Relaxed structures from a DFT study of one H2 molecule in porous organosilicate glass (SiCOH) with two methyl groups to three Si (modelled as Si27C18O45H54)

They can include metastable forms, forms that only their symmetry keeps from distorting, and reference structures, such as a clean host or a free molecule. Many lattices were held, and may come from another functional. Learned potentials proposed many of the starting structures, and made any amorphous part.

A cell of the film with one added H2 (18 C, 56 H, 45 O and 27 Si atoms), relaxed in r2SCAN+rVV10:
146
Lattice="12.5733 0.129 0.0919 0.1428 13.7754 0.4231 0.101 0.4051 12.913" pbc="T T T"
C 9.547 1.631 0.319
O 2.649 4.608 0.264
H 6.421 8.563 0.332
Si 7.793 1.105 0.351
O 0.183 2.273 0.53
H 9.833 5.597 0.621
Si 1.892 5.95 0.739
O 0.481 8.847 0.753
O 6.867 2.308 0.951
O 0.313 5.613 0.977
H 9.93 1.815 1.328
Si 5.307 2.516 1.343
H 10.364 4.059 1.324
Si 11.523 8.755 1.343
O 2.847 10.621 1.32
O 6.171 11.471 1.367
C 10.173 5.113 1.543
O 2.234 1.155 1.685
Si 10.099 11.389 1.75
O 7.752 13.58 1.72
Si 0.752 1.738 1.938
H 5.456 4.877 2.027
O 4.812 1.14 2.08
H 3.694 6.912 2.115
O 10.97 10.069 2.08
Si 11.693 5.932 2.163
H 9.362 5.168 2.276
C 2.643 6.646 2.27
O 8.61 11.182 2.329
Si 7.291 12.158 2.335
O 11.443 7.53 2.385
O 10.809 12.66 2.425
C 5.103 3.946 2.481
Si 3.42 0.486 2.561
O 12.403 0.705 2.648
H 2.103 7.556 2.553
H 4.043 4.072 2.727
Si 2.992 11.178 2.829
O 3.629 12.673 2.761
O 0.82 2.958 2.999
H 8.061 2.855 3.079
H 2.585 5.944 3.107
H 5.653 3.787 3.412
H 5.026 9.908 3.358
O 1.498 11.257 3.478
O 12.169 5.349 3.612
Si 11.403 13.508 3.65
C 4.049 10.051 3.828
O 10.069 0.599 3.892
H 3.57 9.071 3.925
O 3.162 0.804 4.126
O 10.946 3.083 4.082
Si 12.38 3.828 4.115
C 6.755 12.345 4.082
C 8.14 2.658 4.152
H 5.84 12.93 4.182
H 7.368 1.926 4.413
Si 9.807 2.042 4.597
H 6.608 11.374 4.562
H 7.558 12.865 4.617
H 7.922 3.588 4.688
H 4.207 10.45 4.836
O 12.04 12.547 4.78
Si 0.869 11.626 4.936
Si 2.542 0.239 5.523
O 0.43 3.701 5.509
H 12.464 9.568 5.503
O 1.932 12.598 5.697
C 0.552 10.128 5.946
O 1.436 1.307 6.04
O 9.954 1.867 6.199
H 1.484 9.599 6.172
H 4.903 13.268 6.639
Si 0.862 2.668 6.703
H 12.648 10.518 6.988
H 4.295 0.94 7.112
H 6.733 2.441 7.109
H 10.267 4.852 7.079
H 9.041 13.03 7.128
C 4.064 13.767 7.137
H 3.037 3.668 7.238
H 6.914 1.943 7.634
O 12.105 2.42 7.649
Si 10.475 2.469 7.618
H 10.706 12.702 7.601
C 2.11 3.47 7.788
H 8.791 4.241 7.852
C 9.884 4.194 7.867
C 9.67 12.695 7.957
H 3.757 13.142 7.978
H 1.741 4.427 8.17
H 9.4 11.662 8.201
H 2.353 2.84 8.651
O 9.917 1.491 8.78
H 10.225 4.591 8.828
H 0.42 13.614 9.095
H 10.524 8.008 9.208
H 1.571 12.262 9.187
H 2.136 13.937 9.346
Si 9.45 13.775 9.43
C 1.323 13.247 9.596
H 5.026 1.529 9.71
O 7.871 13.905 9.796
H 12.519 3.685 9.905
H 4.508 4.129 9.934
H 4.738 13.585 10.046
H 3.353 5.453 10.173
C 5.053 0.578 10.252
C 10.269 7.852 10.26
H 9.184 7.941 10.365
H 10.557 6.831 10.53
C 4.108 4.836 10.668
O 10.243 13.18 10.719
H 11.138 3.161 10.873
C 12.135 3.607 10.926
O 10.697 10.585 10.932
H 4.926 5.493 10.982
O 0.185 8.783 11.109
Si 6.921 13.898 11.12
H 4.438 0.685 11.152
H 12.05 4.615 11.347
Si 11.129 9.064 11.328
Si 1.081 13.191 11.418
O 0.577 0.889 11.546
O 2.235 2.928 11.629
H 6.918 9.317 11.554
Si 10.866 12.036 11.646
O 7.383 1.187 11.76
O 6.997 12.404 11.768
Si 0.692 2.469 11.874
O 2.408 10.015 11.888
O 12.439 12.305 11.906
Si 3.395 3.957 12.118
O 2.413 12.645 12.178
Si 1.329 8.879 12.26
O 4.67 11.305 12.256
O 2.076 7.451 12.433
C 7.003 9.692 12.579
Si 3.112 11.266 12.65
H 9.761 2.959 12.656
Si 6.225 11.35 12.73
H 10.278 1.267 12.774
H 8.065 9.736 12.842
O 4.553 3.126 12.89
O 10.751 8.828 12.913
O 10.102 12.03 13.067

A cell of the film with one added H2 (18 C, 56 H, 45 O and 27 Si atoms), relaxed in r2SCAN+rVV10:
146
Lattice="12.5733 0.129 0.0919 0.1428 13.7754 0.4231 0.101 0.4051 12.913" pbc="T T T"
Si 7.804 1.113 0.346
C 9.561 1.629 0.326
O 2.613 4.578 0.304
O 0.178 2.248 0.526
H 9.787 5.6 0.665
Si 1.864 5.926 0.775
O 0.493 8.842 0.776
O 6.881 2.319 0.943
O 0.273 5.61 0.974
H 9.942 1.802 1.337
Si 5.321 2.534 1.337
O 2.864 10.633 1.311
O 6.192 11.457 1.346
H 10.316 4.067 1.379
Si 11.533 8.755 1.365
C 10.136 5.124 1.588
O 2.245 1.158 1.675
Si 10.122 11.394 1.746
O 7.749 13.582 1.703
Si 0.762 1.734 1.935
H 5.48 4.894 2.019
O 4.824 1.159 2.074
O 10.989 10.076 2.097
Si 11.671 5.935 2.18
H 3.645 6.822 2.225
H 9.335 5.194 2.331
C 2.581 6.589 2.337
O 8.629 11.19 2.312
Si 7.303 12.154 2.316
O 11.442 7.534 2.412
O 10.828 12.669 2.42
C 5.127 3.964 2.475
Si 3.436 0.495 2.55
H 2.058 7.512 2.611
O 12.427 0.702 2.667
H 4.07 4.093 2.729
O 3.656 12.682 2.749
Si 3.017 11.188 2.819
O 0.829 2.965 2.985
H 8.071 2.83 3.083
H 2.469 5.881 3.163
H 5.049 9.911 3.333
H 5.684 3.804 3.403
O 1.526 11.27 3.474
O 12.169 5.346 3.62
Si 11.421 13.503 3.654
C 4.076 10.055 3.809
O 10.086 0.59 3.901
H 3.594 9.076 3.902
O 3.17 0.81 4.114
O 10.965 3.072 4.093
Si 12.394 3.825 4.114
C 6.767 12.335 4.064
C 8.157 2.651 4.158
H 5.838 12.897 4.166
H 7.382 1.928 4.437
Si 9.823 2.032 4.604
H 6.65 11.364 4.552
H 7.56 12.88 4.591
H 7.947 3.591 4.68
H 4.24 10.446 4.819
O 12.057 12.533 4.779
Si 0.894 11.626 4.934
Si 2.567 0.242 5.518
O 0.46 3.7 5.502
H 12.485 9.571 5.5
O 1.946 12.605 5.7
C 0.589 10.12 5.936
O 1.476 1.314 6.051
H 1.521 9.582 6.135
O 9.964 1.859 6.207
H 4.92 13.227 6.603
Si 0.888 2.675 6.703
H 4.374 0.937 7.046
H 12.708 10.503 6.991
H 10.298 4.845 7.098
H 9.033 13.041 7.109
C 4.109 13.763 7.107
H 3.06 3.671 7.254
O 12.129 2.419 7.639
Si 10.5 2.459 7.622
H 10.689 12.674 7.588
C 2.123 3.491 7.792
H 8.809 4.225 7.838
C 9.901 4.18 7.874
C 9.652 12.69 7.94
H 3.806 13.171 7.974
H 1.754 4.46 8.145
H 9.357 11.662 8.18
H 2.346 2.879 8.673
O 9.959 1.471 8.783
H 10.221 4.571 8.845
H 1.626 12.29 9.149
H 0.462 13.631 9.062
H 10.554 7.936 9.248
H 2.171 13.967 9.343
Si 9.454 13.767 9.418
C 1.361 13.265 9.57
H 5.041 1.584 9.717
O 7.878 13.933 9.782
H 12.531 3.677 9.904
H 4.462 4.198 9.943
H 4.745 13.644 10.026
C 5.063 0.625 10.244
H 3.285 5.495 10.222
C 10.285 7.806 10.301
H 9.2 7.905 10.392
H 7.879 4.375 10.611
H 10.563 6.789 10.597
C 4.059 4.882 10.696
O 10.231 13.143 10.703
H 7.696 3.676 10.794
H 11.145 3.155 10.866
C 12.145 3.595 10.923
O 10.707 10.552 10.934
H 4.867 5.548 11.013
H 4.447 0.722 11.145
O 0.198 8.754 11.139
Si 6.928 13.928 11.104
H 12.064 4.602 11.349
Si 11.142 9.036 11.351
Si 1.099 13.183 11.389
O 0.584 0.873 11.534
H 6.963 9.363 11.482
O 2.241 2.913 11.64
Si 10.881 12.013 11.627
O 7.402 1.208 11.748
O 6.992 12.435 11.751
Si 0.696 2.451 11.871
O 2.42 9.993 11.898
O 12.458 12.288 11.853
Si 3.38 3.962 12.135
O 4.685 11.288 12.24
O 2.428 12.63 12.151
Si 1.343 8.862 12.288
O 2.092 7.437 12.481
C 7.055 9.718 12.514
Si 3.127 11.256 12.638
H 9.784 2.96 12.669
Si 6.243 11.356 12.702
H 10.288 1.263 12.778
H 8.12 9.781 12.762
O 4.565 3.148 12.885
O 10.76 8.825 12.938
O 10.142 12.023 13.062
H 6.599 8.97 13.172

A cell of the film with one added H2 (18 C, 56 H, 45 O and 27 Si atoms), relaxed in r2SCAN+rVV10:
146
Lattice="12.5733 0.129 0.0919 0.1428 13.7754 0.4231 0.101 0.4051 12.913" pbc="T T T"
Si 7.798 1.107 0.328
C 9.552 1.634 0.314
O 2.621 4.587 0.293
O 0.177 2.268 0.521
H 9.817 5.607 0.632
Si 1.876 5.935 0.77
O 0.491 8.847 0.771
O 6.872 2.314 0.923
O 0.285 5.621 0.973
H 9.926 1.811 1.327
Si 5.314 2.531 1.325
O 2.865 10.631 1.312
O 6.184 11.455 1.348
H 10.331 4.071 1.35
Si 11.531 8.758 1.359
C 10.149 5.129 1.56
O 2.239 1.164 1.67
Si 10.114 11.395 1.74
O 7.745 13.581 1.692
Si 0.756 1.743 1.928
H 5.475 4.891 2.005
O 4.817 1.157 2.065
O 10.983 10.078 2.089
Si 11.676 5.939 2.172
H 3.661 6.834 2.212
H 9.334 5.199 2.288
C 2.6 6.595 2.33
O 8.622 11.191 2.311
Si 7.297 12.157 2.312
O 11.441 7.537 2.405
O 10.82 12.671 2.412
Si 3.428 0.5 2.545
C 5.125 3.961 2.464
O 12.415 0.71 2.649
H 2.073 7.513 2.613
H 4.068 4.089 2.721
O 3.644 12.686 2.747
Si 3.01 11.19 2.819
O 0.824 2.968 2.984
H 8.085 2.858 3.051
H 2.498 5.881 3.154
H 5.044 9.917 3.343
H 5.684 3.802 3.389
O 1.518 11.269 3.469
O 12.165 5.35 3.615
Si 11.414 13.511 3.643
C 4.069 10.062 3.816
O 10.079 0.597 3.889
H 3.588 9.084 3.913
O 3.165 0.819 4.109
C 8.152 2.663 4.126
O 10.962 3.077 4.094
Si 12.39 3.831 4.112
C 6.763 12.347 4.059
H 5.833 12.909 4.159
H 7.374 1.935 4.379
Si 9.811 2.04 4.591
H 6.644 11.378 4.552
H 7.555 12.894 4.584
H 7.932 3.596 4.657
H 4.231 10.459 4.824
O 12.052 12.545 4.77
Si 0.886 11.633 4.927
Si 2.558 0.25 5.511
O 0.457 3.709 5.498
H 12.478 9.579 5.499
O 1.942 12.612 5.69
C 0.576 10.133 5.937
O 1.463 1.318 6.043
H 1.507 9.599 6.149
O 9.931 1.866 6.195
H 4.904 13.225 6.609
Si 0.872 2.676 6.698
H 4.37 0.949 7.03
H 12.684 10.522 6.986
H 10.236 4.845 7.104
H 9.039 13.02 7.102
C 4.097 13.774 7.105
H 3.031 3.692 7.259
O 12.104 2.422 7.62
Si 10.474 2.456 7.612
H 10.7 12.674 7.578
C 2.101 3.485 7.799
H 8.773 4.207 7.876
C 9.867 4.172 7.885
C 9.663 12.676 7.932
H 3.789 13.196 7.978
H 1.72 4.439 8.176
H 9.381 11.645 8.171
H 2.342 2.858 8.665
O 9.942 1.462 8.77
H 10.207 4.561 8.85
H 0.446 13.633 9.075
H 10.555 7.941 9.24
H 1.607 12.29 9.16
H 2.158 13.966 9.345
Si 9.451 13.753 9.408
C 1.347 13.267 9.579
H 5.029 1.534 9.694
O 7.874 13.9 9.772
H 12.52 3.673 9.894
H 4.514 4.205 9.957
H 4.739 13.589 10.041
C 5.059 0.585 10.239
H 3.273 5.452 10.174
C 10.284 7.812 10.292
H 9.199 7.915 10.382
H 10.556 6.794 10.589
C 4.059 4.887 10.683
O 10.237 13.142 10.695
H 11.139 3.137 10.855
C 12.133 3.59 10.913
O 10.714 10.555 10.93
H 4.826 5.597 11.007
H 4.45 0.698 11.143
O 0.199 8.75 11.134
Si 6.929 13.904 11.098
H 12.037 4.598 11.334
Si 11.144 9.037 11.345
Si 1.093 13.189 11.399
O 0.581 0.88 11.543
H 6.949 9.346 11.494
O 2.234 2.925 11.627
Si 10.879 12.015 11.627
O 7.4 1.196 11.731
O 7.002 12.414 11.755
Si 0.692 2.461 11.866
O 2.414 10.004 11.894
O 12.453 12.295 11.868
Si 3.379 3.969 12.123
O 4.679 11.298 12.237
O 2.423 12.638 12.16
Si 1.343 8.868 12.284
H 7.285 5.855 12.37
O 2.102 7.449 12.479
C 7.02 9.694 12.529
H 7.278 5.137 12.567
Si 3.123 11.263 12.639
H 9.772 2.965 12.657
Si 6.236 11.348 12.706
H 10.287 1.272 12.77
H 8.078 9.731 12.808
O 4.559 3.146 12.873
O 10.759 8.825 12.931
O 10.129 12.023 13.056
H 6.527 8.955 13.17

A cell of the film with one added H2 (18 C, 56 H, 45 O and 27 Si atoms), relaxed in r2SCAN+rVV10:
146
Lattice="12.5733 0.129 0.0919 0.1428 13.7754 0.4231 0.101 0.4051 12.913" pbc="T T T"
Si 7.798 1.096 0.333
C 9.554 1.616 0.313
O 2.654 4.609 0.263
O 0.192 2.272 0.51
H 9.817 5.578 0.619
Si 1.888 5.943 0.744
O 0.468 8.844 0.757
O 6.873 2.302 0.93
O 0.305 5.601 0.957
H 9.933 1.79 1.324
Si 5.314 2.521 1.323
H 10.371 4.036 1.294
Si 11.51 8.734 1.342
O 2.843 10.645 1.311
O 6.156 11.472 1.352
C 10.17 5.084 1.531
O 2.227 1.13 1.672
O 7.752 13.571 1.702
Si 10.092 11.365 1.756
Si 0.746 1.721 1.917
H 5.47 4.884 1.998
O 4.81 1.15 2.063
Si 11.687 5.909 2.147
O 10.947 10.037 2.091
H 3.67 6.87 2.174
H 9.365 5.12 2.272
C 2.612 6.619 2.297
O 8.589 11.16 2.299
Si 7.283 12.152 2.317
O 11.434 7.504 2.378
C 5.119 3.954 2.457
O 10.796 12.619 2.464
Si 3.426 0.489 2.551
O 12.378 0.694 2.603
H 2.076 7.533 2.576
H 4.061 4.083 2.71
Si 3.005 11.185 2.825
O 3.654 12.674 2.771
O 0.813 2.93 2.991
H 8.047 2.817 3.078
H 2.521 5.91 3.125
H 5.031 9.89 3.329
H 5.675 3.798 3.385
O 1.518 11.272 3.486
O 12.172 5.327 3.594
Si 11.404 13.499 3.655
C 4.057 10.037 3.805
O 10.07 0.588 3.899
H 3.569 9.06 3.893
O 3.166 0.825 4.112
O 10.944 3.072 4.094
Si 12.381 3.81 4.107
C 6.761 12.346 4.067
C 8.134 2.643 4.154
H 5.871 12.967 4.173
H 7.363 1.918 4.436
H 6.579 11.381 4.546
Si 9.802 2.029 4.602
H 7.587 12.832 4.599
H 7.922 3.584 4.672
H 4.223 10.422 4.816
O 12.079 12.581 4.799
H 9.495 10.458 4.874
Si 0.9 11.645 4.949
H 9.848 10.839 5.407
Si 2.574 0.256 5.52
O 0.444 3.695 5.496
H 12.479 9.596 5.511
O 1.973 12.608 5.708
C 0.574 10.147 5.956
O 1.471 1.315 6.056
O 9.939 1.855 6.205
H 1.502 9.611 6.177
H 4.927 13.248 6.614
Si 0.87 2.674 6.702
H 4.394 0.985 7.015
H 12.675 10.537 7
H 10.244 4.835 7.074
H 9.081 13.004 7.122
C 4.122 13.803 7.107
H 3.024 3.706 7.259
O 12.107 2.415 7.631
Si 10.478 2.456 7.618
H 10.737 12.672 7.626
C 2.094 3.497 7.798
H 8.781 4.215 7.864
C 9.875 4.177 7.869
C 9.695 12.672 7.964
H 3.822 13.237 7.992
H 1.707 4.452 8.169
H 9.415 11.643 8.21
H 2.336 2.877 8.668
O 9.936 1.473 8.783
H 10.222 4.581 8.825
H 0.417 13.595 9.069
H 10.524 8.007 9.2
H 1.599 12.269 9.161
H 2.125 13.957 9.315
Si 9.458 13.76 9.429
C 1.329 13.249 9.569
H 5.028 1.526 9.699
O 7.877 13.892 9.78
H 12.519 3.715 9.898
H 4.52 4.156 9.929
H 4.74 13.581 10.039
C 5.058 0.575 10.241
H 3.354 5.47 10.165
C 10.268 7.848 10.252
H 9.183 7.94 10.357
H 10.552 6.825 10.518
C 4.111 4.857 10.663
O 10.238 13.169 10.728
H 11.143 3.146 10.846
C 12.13 3.61 10.915
O 10.708 10.577 10.936
H 4.921 5.518 10.984
H 4.447 0.682 11.144
O 0.185 8.763 11.116
Si 6.926 13.892 11.103
Si 11.13 9.052 11.327
H 12.022 4.609 11.353
Si 1.091 13.197 11.392
O 0.586 0.897 11.515
H 6.946 9.332 11.534
O 2.238 2.943 11.61
Si 10.879 12.029 11.647
O 7.393 1.182 11.74
O 6.996 12.4 11.757
Si 0.697 2.475 11.853
O 2.394 10.021 11.891
O 12.453 12.309 11.887
Si 3.398 3.968 12.106
O 4.667 11.295 12.24
O 2.423 12.653 12.154
Si 1.326 8.877 12.269
O 2.088 7.459 12.453
C 7.002 9.69 12.566
Si 3.11 11.273 12.639
H 9.777 2.947 12.656
Si 6.221 11.347 12.716
H 10.283 1.251 12.765
O 4.558 3.131 12.871
O 10.743 8.812 12.909
H 8.056 9.729 12.86
O 10.13 12.023 13.075
H 6.5 8.958 13.207

A cell of the film with one added H2 (18 C, 56 H, 45 O and 27 Si atoms), relaxed in r2SCAN+rVV10:
146
Lattice="12.5733 0.129 0.0919 0.1428 13.7754 0.4231 0.101 0.4051 12.913" pbc="T T T"
Si 7.753 1.103 0.32
C 9.51 1.619 0.305
O 2.597 4.593 0.267
O 0.14 2.256 0.506
H 9.76 5.598 0.636
Si 1.838 5.934 0.742
O 0.439 8.843 0.746
O 6.831 2.306 0.926
O 0.253 5.6 0.956
H 9.885 1.795 1.318
Si 5.272 2.521 1.321
H 10.309 4.055 1.317
Si 11.481 8.743 1.339
O 2.815 10.622 1.295
O 6.139 11.442 1.331
C 10.116 5.105 1.548
O 2.197 1.146 1.658
Si 10.062 11.376 1.735
O 7.697 13.569 1.675
Si 0.714 1.726 1.913
H 5.422 4.886 1.987
O 4.775 1.149 2.064
O 10.926 10.055 2.079
Si 11.644 5.92 2.154
H 3.619 6.868 2.166
H 9.315 5.151 2.293
C 2.563 6.612 2.293
H 8.099 8.103 2.334
O 8.57 11.181 2.309
Si 7.247 12.148 2.3
O 11.408 7.519 2.383
O 10.776 12.648 2.405
Si 3.386 0.484 2.536
C 5.077 3.957 2.452
O 12.369 0.694 2.629
H 2.024 7.525 2.573
H 4.021 4.083 2.711
O 3.607 12.672 2.733
H 8.658 7.925 2.791
Si 2.965 11.179 2.803
O 0.783 2.948 2.973
H 8.021 2.829 3.065
H 2.478 5.904 3.123
H 4.994 9.897 3.327
H 5.641 3.807 3.377
O 1.473 11.264 3.456
O 12.131 5.334 3.599
Si 11.369 13.496 3.63
C 4.019 10.046 3.799
O 10.035 0.586 3.872
H 3.535 9.069 3.898
C 6.709 12.34 4.045
O 3.119 0.797 4.1
C 8.107 2.645 4.14
O 10.918 3.066 4.082
Si 12.35 3.814 4.099
H 5.788 12.915 4.147
H 7.335 1.918 4.415
H 6.576 11.37 4.531
Si 9.773 2.025 4.584
H 7.509 12.871 4.575
H 7.895 3.582 4.666
H 4.182 10.444 4.807
O 12.009 12.537 4.761
Si 0.841 11.621 4.915
Si 2.516 0.23 5.504
O 0.417 3.691 5.487
H 12.431 9.563 5.47
O 1.896 12.593 5.686
C 0.526 10.115 5.915
O 1.426 1.303 6.039
H 1.457 9.58 6.128
O 9.911 1.841 6.186
H 4.862 13.199 6.594
Si 0.838 2.664 6.689
H 4.332 0.92 7.025
H 12.63 10.498 6.962
H 10.205 4.829 7.071
H 8.997 13.003 7.103
C 4.056 13.748 7.094
H 3.006 3.661 7.255
Si 10.443 2.445 7.601
O 12.072 2.414 7.619
H 10.657 12.663 7.586
C 2.068 3.472 7.789
H 8.736 4.195 7.838
C 9.83 4.162 7.856
C 9.62 12.667 7.938
H 3.748 13.165 7.964
H 1.696 4.435 8.154
H 9.339 11.638 8.185
H 2.292 2.851 8.663
O 9.905 1.458 8.764
H 10.163 4.561 8.819
H 0.388 13.593 9.055
H 10.481 7.972 9.21
H 1.555 12.255 9.157
H 2.098 13.937 9.319
Si 9.405 13.754 9.406
C 1.291 13.238 9.563
H 4.986 1.554 9.68
O 7.826 13.912 9.762
H 12.478 3.684 9.885
H 4.459 4.163 9.927
H 4.69 13.611 10.021
C 5.011 0.604 10.223
H 3.285 5.468 10.176
C 10.228 7.821 10.264
H 9.143 7.911 10.372
H 10.515 6.801 10.539
C 4.05 4.858 10.666
O 10.179 13.146 10.7
H 11.098 3.148 10.848
C 12.093 3.598 10.904
O 10.662 10.558 10.918
H 4.857 5.526 10.984
H 4.4 0.716 11.126
Si 6.878 13.916 11.085
O 12.72 8.883 11.2
H 12.002 4.605 11.33
Si 11.091 9.038 11.325
Si 1.041 13.183 11.384
O 0.54 0.883 11.51
H 6.9 9.363 11.452
O 2.194 2.926 11.612
Si 10.825 12.013 11.624
O 7.349 1.203 11.723
O 6.946 12.425 11.739
Si 0.652 2.46 11.849
O 2.365 10.003 11.873
O 12.397 12.299 11.869
Si 3.348 3.958 12.108
O 2.371 12.635 12.148
O 4.629 11.297 12.221
Si 1.29 8.866 12.258
O 2.044 7.444 12.446
C 6.979 9.702 12.49
H 9.734 2.949 12.648
Si 3.073 11.259 12.623
Si 6.187 11.35 12.685
H 10.24 1.254 12.761
H 8.04 9.745 12.758
O 4.514 3.128 12.869
O 10.709 8.813 12.91
H 6.498 8.953 13.127
O 10.071 12.005 13.051

A cell of the film with one added H2 (18 C, 56 H, 45 O and 27 Si atoms), relaxed in r2SCAN+rVV10:
146
Lattice="12.5733 0.129 0.0919 0.1428 13.7754 0.4231 0.101 0.4051 12.913" pbc="T T T"
Si 7.764 1.092 0.304
C 9.52 1.614 0.29
O 2.588 4.575 0.273
O 0.149 2.261 0.5
H 9.764 5.602 0.64
Si 1.84 5.922 0.748
O 0.455 8.837 0.749
O 6.839 2.297 0.9
O 0.251 5.604 0.956
H 9.894 1.786 1.304
Si 5.283 2.517 1.302
H 10.291 4.061 1.342
Si 11.497 8.746 1.341
O 2.831 10.618 1.284
O 6.15 11.438 1.318
C 10.112 5.117 1.559
O 2.208 1.154 1.652
Si 10.079 11.381 1.722
O 7.71 13.564 1.667
Si 0.724 1.731 1.907
O 4.787 1.147 2.05
H 5.438 4.883 1.956
O 10.947 10.064 2.074
Si 11.645 5.927 2.158
H 3.625 6.847 2.172
H 9.311 5.183 2.302
C 2.569 6.592 2.301
O 8.585 11.174 2.289
Si 7.259 12.141 2.286
C 5.099 3.956 2.431
O 11.413 7.526 2.389
O 10.78 12.659 2.394
Si 3.397 0.487 2.526
O 12.381 0.696 2.619
H 2.033 7.504 2.587
H 4.046 4.083 2.701
O 3.61 12.674 2.72
Si 2.976 11.178 2.791
H 7.84 8.687 2.948
H 8.048 2.84 3.038
O 0.789 2.953 2.967
H 2.486 5.88 3.127
H 7.45 8.1 3.192
H 5.673 3.812 3.35
H 5.006 9.901 3.317
O 1.482 11.258 3.44
O 12.139 5.339 3.6
Si 11.38 13.5 3.621
C 4.031 10.049 3.789
O 10.049 0.589 3.869
H 3.548 9.071 3.887
C 6.721 12.321 4.033
O 3.136 0.8 4.091
C 8.119 2.65 4.113
O 10.929 3.07 4.081
Si 12.36 3.818 4.097
H 5.794 12.886 4.136
H 7.342 1.922 4.372
H 6.597 11.347 4.512
Si 9.78 2.029 4.575
H 7.9 3.584 4.641
H 7.515 12.857 4.567
O 12.019 12.533 4.746
H 4.194 10.446 4.797
Si 0.852 11.618 4.9
Si 2.527 0.229 5.491
O 0.43 3.694 5.483
H 12.444 9.562 5.464
O 1.908 12.594 5.665
C 0.541 10.115 5.904
O 1.435 1.301 6.025
H 1.472 9.581 6.116
O 9.902 1.85 6.179
H 4.869 13.195 6.591
Si 0.844 2.659 6.681
H 4.336 0.916 7.02
H 12.648 10.501 6.953
H 10.214 4.83 7.074
H 9.025 13 7.083
C 4.061 13.745 7.087
H 3.008 3.659 7.254
Si 10.446 2.444 7.593
O 12.075 2.404 7.602
H 10.685 12.668 7.57
C 2.072 3.464 7.787
H 8.748 4.198 7.847
C 9.842 4.162 7.859
C 9.647 12.664 7.918
H 3.749 13.163 7.956
H 1.695 4.423 8.156
H 9.372 11.632 8.159
H 2.298 2.839 8.658
O 9.91 1.453 8.754
H 10.181 4.555 8.822
H 1.562 12.281 9.133
H 0.396 13.622 9.058
H 10.494 7.943 9.221
H 2.108 13.959 9.317
Si 9.422 13.743 9.391
C 1.302 13.258 9.556
H 4.999 1.523 9.668
O 7.843 13.887 9.747
H 12.484 3.655 9.872
H 4.469 4.189 9.931
H 4.706 13.578 10.012
C 5.027 0.573 10.212
H 3.269 5.471 10.176
C 10.239 7.803 10.276
H 9.154 7.898 10.381
H 10.523 6.786 10.561
C 4.042 4.874 10.67
O 10.203 13.135 10.681
H 11.104 3.107 10.828
C 12.093 3.569 10.889
O 10.678 10.546 10.91
H 4.833 5.555 10.997
H 4.417 0.685 11.115
Si 6.895 13.889 11.072
O 12.731 8.867 11.205
H 11.988 4.576 11.31
Si 11.104 9.027 11.327
Si 1.059 13.176 11.377
O 0.555 0.866 11.527
H 6.918 9.331 11.464
O 2.199 2.92 11.599
Si 10.845 12.004 11.609
O 7.365 1.179 11.708
O 6.968 12.398 11.726
Si 0.659 2.449 11.845
O 2.378 9.988 11.868
O 12.419 12.284 11.851
Si 3.347 3.955 12.103
O 2.392 12.621 12.129
O 4.646 11.279 12.208
Si 1.305 8.854 12.261
O 2.06 7.433 12.454
C 6.986 9.677 12.501
H 9.741 2.947 12.638
Si 3.09 11.246 12.611
H 10.253 1.253 12.743
Si 6.202 11.33 12.677
H 8.044 9.714 12.782
O 4.519 3.125 12.855
O 10.722 8.816 12.915
O 10.094 12.007 13.038
H 6.493 8.937 13.139
